Relaxed structures: P63/mcm Zr5Si3(0001) on P63/mmc Mg(0001)

3 cells of Zr5Si3(0001) on 19 of Mg(0001), with [01-10] along [7-810]; the film is strained by −1.0% and −1.0% in the plane and +0.6% along its normal. The learned potential PET-MAD placed the film on the substrate, for up to three pairs of terminations. DFT then relaxed up to 6 Å on each side of the interface, with the rest of the substrate held and the rest of the film rigid, and the same atoms of each slab alone.

The interface (95 Mg, 45 Si and 75 Zr atoms), relaxed in r2SCAN+rVV10:
215
Lattice="-1.5709 -13.6042 0 10.9962 -8.1625 0 0 0 38.4" pbc="T T F"
Mg 6.284 -18.139 6.549
Mg 9.425 -18.139 6.549
Mg 1.571 -15.418 6.549
Mg 4.713 -15.418 6.549
Mg 7.855 -15.418 6.549
Mg 0 -12.697 6.549
Mg 3.142 -12.697 6.549
Mg 6.284 -12.697 6.549
Mg 9.425 -12.697 6.549
Mg 1.571 -9.976 6.549
Mg 4.713 -9.976 6.549
Mg 7.855 -9.976 6.549
Mg 0 -7.255 6.549
Mg 3.142 -7.255 6.549
Mg 6.284 -7.255 6.549
Mg 9.425 -7.255 6.549
Mg 1.571 -4.534 6.549
Mg 4.713 -4.534 6.549
Mg 0 -1.814 6.549
Mg 9.427 -19.954 9.166
Mg 4.714 -17.233 9.166
Mg 7.856 -17.233 9.166
Mg 0.001 -14.512 9.166
Mg 3.143 -14.512 9.166
Mg 6.285 -14.512 9.166
Mg 9.427 -14.512 9.166
Mg 1.572 -11.791 9.166
Mg 4.714 -11.791 9.166
Mg 7.856 -11.791 9.166
Mg 0.001 -9.07 9.166
Mg 3.143 -9.07 9.166
Mg 6.285 -9.071 9.166
Mg 9.427 -9.071 9.166
Mg 1.572 -6.35 9.166
Mg 4.714 -6.35 9.166
Mg 7.856 -6.35 9.166
Mg 0.001 -3.629 9.166
Mg 3.143 -3.629 9.166
Mg 6.283 -18.139 11.763
Mg 9.425 -18.139 11.763
Mg 1.571 -15.418 11.763
Mg 4.713 -15.418 11.763
Mg 7.854 -15.418 11.763
Mg 0 -12.697 11.763
Mg 3.142 -12.697 11.763
Mg 6.283 -12.697 11.763
Mg 9.425 -12.697 11.763
Mg 1.571 -9.976 11.763
Mg 4.713 -9.976 11.763
Mg 7.854 -9.976 11.763
Mg 0 -7.256 11.763
Mg 3.142 -7.256 11.763
Mg 6.283 -7.256 11.763
Mg 9.425 -7.256 11.763
Mg 1.571 -4.535 11.763
Mg 4.713 -4.535 11.763
Mg 0 -1.814 11.763
Mg 9.425 -9.062 14.242
Mg 4.622 -17.194 14.264
Mg 6.309 -14.607 14.266
Mg 0.001 -14.47 14.256
Mg 3.22 -14.44 14.262
Mg 7.888 -11.803 14.258
Mg 3.123 -9.142 14.268
Mg -0.045 -9.009 14.271
Mg 7.835 -6.366 14.252
Mg 1.65 -6.333 14.272
Mg 7.868 -17.283 14.38
Mg 4.757 -11.752 14.363
Mg 3.095 -3.605 14.37
Mg 9.424 -14.486 14.473
Mg 1.55 -11.804 14.462
Mg 4.746 -6.352 14.469
Mg 9.459 -19.961 14.655
Mg 6.276 -9.035 14.664
Mg -0.016 -3.648 14.67
Mg 6.077 -18.203 16.616
Mg 1.618 -15.208 16.608
Mg 6.435 -12.835 16.616
Mg 8.207 -10.257 16.84
Mg 0.995 -9.804 16.836
Mg 3.29 -7.838 16.83
Mg 8.998 -7.417 16.828
Mg 0.445 -6.83 16.842
Mg 0.07 -1.352 16.843
Mg 4.71 -15.415 16.936
Mg 7.815 -15.595 17.015
Mg 3.314 -12.64 17.007
Mg 4.577 -4.416 17.015
Mg 9.35 -12.966 17.426
Mg 0.273 -12.615 17.423
Mg 6.082 -7.059 17.414
Mg 8.921 -18.401 17.483
Mg 5.184 -10.279 17.487
Mg 1.6 -3.945 17.503
Si 7.548 -11.558 19.244
Si 8.204 -6.193 19.215
Si 1.515 -1.287 19.247
Si -0.227 -10.66 19.436
Zr 2.416 -10.004 19.447
Si 4.631 -8.467 19.437
Zr -0.473 -7.973 19.438
Zr 2.752 -6.494 19.438
Si 0.304 -5.366 19.422
Zr 9.007 -21.127 19.502
Zr 5.462 -17.199 19.469
Zr 2.772 -15.18 19.464
Zr 5.88 -13.864 19.466
Zr 10.173 -10.829 19.52
Zr 7.51 -8.837 19.504
Si 7.783 -15.792 19.676
Si 3.494 -12.57 19.665
Si 4.417 -4.292 19.678
Zr 8.361 -18.216 20.634
Zr 8.876 -13.535 20.615
Zr 1.002 -12.755 20.618
Zr 5.295 -10.857 20.629
Zr 5.84 -6.356 20.616
Zr 2.024 -3.589 20.635
Si 9.465 -15.97 22.084
Si 2.812 -11.03 22.087
Zr 0.372 -9.784 22.148
Zr 3.571 -8.392 22.147
Zr 0.767 -6.326 22.147
Si 3.428 -5.658 22.082
Si 5.94 -18.255 22.168
Zr 3.529 -17.011 22.246
Zr 6.68 -15.647 22.244
Si 1.639 -15.068 22.167
Zr 3.923 -13.607 22.236
Si 6.548 -12.937 22.165
Si -1.296 -12.037 22.156
Zr 8.222 -10.681 22.157
Si 6.357 -8.708 22.154
Zr 8.635 -7.236 22.156
Si -0.355 -3.748 22.163
Zr 0.416 -1.143 22.16
Zr 8.383 -18.135 23.539
Zr 8.903 -13.615 23.536
Zr 1.051 -12.689 23.539
Zr 5.223 -10.88 23.538
Zr 5.748 -6.348 23.536
Zr 2.091 -3.641 23.538
Zr 9.043 -21.07 24.95
Zr 5.506 -17.255 24.952
Si 7.771 -15.772 24.951
Zr 2.721 -15.189 24.951
Zr 5.901 -13.815 24.95
Si 3.485 -12.59 24.951
Si 7.585 -11.547 24.951
Zr 10.219 -10.907 24.952
Si -0.27 -10.64 24.951
Zr 2.364 -10 24.952
Zr 7.434 -8.841 24.951
Si 4.629 -8.517 24.951
Zr -0.42 -7.934 24.951
Zr 2.76 -6.559 24.95
Si 8.198 -6.241 24.951
Si 0.343 -5.334 24.951
Si 4.443 -4.292 24.951
Si 1.488 -1.261 24.951
Zr 8.376 -18.14 26.349
Zr 8.898 -13.604 26.348
Zr 1.044 -12.697 26.348
Zr 5.234 -10.884 26.349
Zr 5.756 -6.349 26.348
Zr 2.093 -3.629 26.349
Si 5.936 -18.249 27.744
Zr 3.517 -17.028 27.748
Si 9.502 -15.972 27.744
Zr 6.702 -15.649 27.748
Si 1.647 -15.065 27.744
Zr 3.914 -13.578 27.749
Si 6.55 -12.942 27.746
Si -1.304 -12.035 27.746
Si 2.794 -10.993 27.744
Zr 8.23 -10.68 27.748
Zr 0.376 -9.773 27.748
Si 6.36 -8.717 27.744
Zr 3.56 -8.393 27.748
Zr 8.626 -7.229 27.749
Zr 0.772 -6.322 27.749
Si 3.409 -5.686 27.746
Si -0.348 -3.737 27.744
Zr 0.418 -1.137 27.748
Zr 8.375 -18.138 29.151
Zr 8.9 -13.605 29.15
Zr 1.046 -12.698 29.15
Zr 5.233 -10.883 29.151
Zr 5.758 -6.349 29.15
Zr 2.092 -3.627 29.151
Zr 9.03 -21.084 30.379
Zr 5.497 -17.235 30.379
Zr 2.747 -15.191 30.379
Zr 5.888 -13.829 30.379
Zr 10.209 -10.886 30.379
Zr 2.355 -9.979 30.379
Zr 7.46 -8.843 30.379
Zr -0.395 -7.936 30.379
Zr 2.746 -6.573 30.379
Si 7.828 -15.777 30.598
Si 3.464 -12.538 30.599
Si 7.553 -11.591 30.596
Si -0.302 -10.684 30.596
Si 4.686 -8.522 30.598
Si 8.177 -6.189 30.599
Si 0.322 -5.282 30.599
Si 4.411 -4.335 30.596
Si 1.545 -1.266 30.598
Zr 8.378 -18.137 31.911
Zr 8.901 -13.604 31.911
Zr 1.047 -12.698 31.911
Zr 5.237 -10.882 31.911
Zr 5.759 -6.349 31.911
Zr 2.095 -3.626 31.911

The strained slab of P63/mcm Zr5Si3(0001) alone (45 Si and 75 Zr atoms), relaxed in r2SCAN+rVV10:
120
Lattice="-1.5709 -13.6042 0 10.9962 -8.1625 0 0 0 25.6" pbc="T T F"
Si 7.713 -15.758 6.521
Si 3.514 -12.64 6.518
Si 7.628 -11.487 6.522
Si -0.227 -10.58 6.522
Si 4.571 -8.502 6.521
Si 8.227 -6.291 6.518
Si 0.372 -5.384 6.518
Si 4.486 -4.232 6.523
Si 1.429 -1.247 6.521
Zr 9.082 -21.013 6.614
Zr 5.531 -17.297 6.614
Zr 2.671 -15.174 6.615
Zr 5.94 -13.758 6.614
Zr 10.243 -10.949 6.614
Zr 2.389 -10.042 6.615
Zr 7.383 -8.826 6.615
Zr -0.471 -7.919 6.615
Zr 2.798 -6.502 6.614
Zr 8.379 -18.134 7.7
Zr 8.905 -13.6 7.7
Zr 1.051 -12.693 7.7
Zr 5.238 -10.878 7.7
Zr 5.764 -6.344 7.7
Zr 2.096 -3.623 7.7
Si 5.947 -18.259 9.239
Si 9.489 -15.963 9.243
Si 1.635 -15.056 9.243
Si 6.562 -12.922 9.242
Si -1.292 -12.015 9.242
Si 2.806 -11.003 9.239
Si 6.348 -8.707 9.243
Si 3.421 -5.666 9.242
Si -0.336 -3.748 9.239
Zr 3.524 -17.017 9.286
Zr 6.7 -15.642 9.285
Zr 3.923 -13.584 9.286
Zr 8.237 -10.668 9.286
Zr 0.382 -9.761 9.286
Zr 3.558 -8.386 9.285
Zr 8.636 -7.235 9.285
Zr 0.781 -6.328 9.286
Zr 0.417 -1.131 9.285
Zr 8.378 -18.133 10.651
Zr 8.905 -13.596 10.65
Zr 1.05 -12.689 10.651
Zr 5.236 -10.877 10.651
Zr 5.763 -6.34 10.651
Zr 2.094 -3.621 10.651
Zr 9.047 -21.061 12.058
Zr 5.51 -17.246 12.06
Si 7.775 -15.763 12.059
Zr 2.725 -15.18 12.059
Zr 5.905 -13.805 12.058
Si 3.489 -12.581 12.059
Si 7.588 -11.538 12.059
Zr 10.222 -10.898 12.06
Si -0.266 -10.631 12.059
Zr 2.368 -9.991 12.06
Zr 7.438 -8.831 12.059
Si 4.633 -8.508 12.059
Zr -0.416 -7.925 12.059
Zr 2.763 -6.55 12.058
Si 8.202 -6.232 12.059
Si 0.347 -5.325 12.059
Si 4.447 -4.283 12.059
Si 1.492 -1.252 12.059
Zr 8.38 -18.131 13.457
Zr 8.902 -13.595 13.456
Zr 1.048 -12.688 13.456
Zr 5.238 -10.875 13.457
Zr 5.76 -6.34 13.456
Zr 2.097 -3.62 13.457
Si 5.94 -18.239 14.851
Zr 3.521 -17.019 14.856
Si 9.506 -15.963 14.852
Zr 6.706 -15.64 14.856
Si 1.651 -15.056 14.852
Zr 3.918 -13.569 14.857
Si 6.554 -12.933 14.854
Si -1.3 -12.026 14.854
Si 2.798 -10.984 14.851
Zr 8.234 -10.671 14.856
Zr 0.379 -9.764 14.856
Si 6.364 -8.708 14.852
Zr 3.564 -8.384 14.856
Zr 8.63 -7.22 14.857
Zr 0.776 -6.313 14.857
Si 3.412 -5.677 14.854
Si -0.344 -3.728 14.851
Zr 0.422 -1.128 14.856
Zr 8.379 -18.129 16.259
Zr 8.904 -13.596 16.258
Zr 1.05 -12.689 16.258
Zr 5.237 -10.873 16.259
Zr 5.762 -6.34 16.258
Zr 2.095 -3.618 16.259
Zr 9.034 -21.075 17.487
Zr 5.501 -17.225 17.487
Zr 2.751 -15.182 17.487
Zr 5.892 -13.819 17.487
Zr 10.213 -10.877 17.487
Zr 2.359 -9.97 17.487
Zr 7.464 -8.834 17.487
Zr -0.391 -7.927 17.487
Zr 2.75 -6.564 17.487
Si 7.832 -15.768 17.706
Si 3.468 -12.529 17.707
Si 7.556 -11.582 17.704
Si -0.298 -10.675 17.704
Si 4.69 -8.513 17.706
Si 8.181 -6.18 17.707
Si 0.326 -5.273 17.707
Si 4.415 -4.326 17.704
Si 1.549 -1.257 17.706
Zr 8.382 -18.128 19.019
Zr 8.905 -13.595 19.019
Zr 1.051 -12.688 19.019
Zr 5.24 -10.873 19.019
Zr 5.763 -6.34 19.019
Zr 2.099 -3.617 19.019
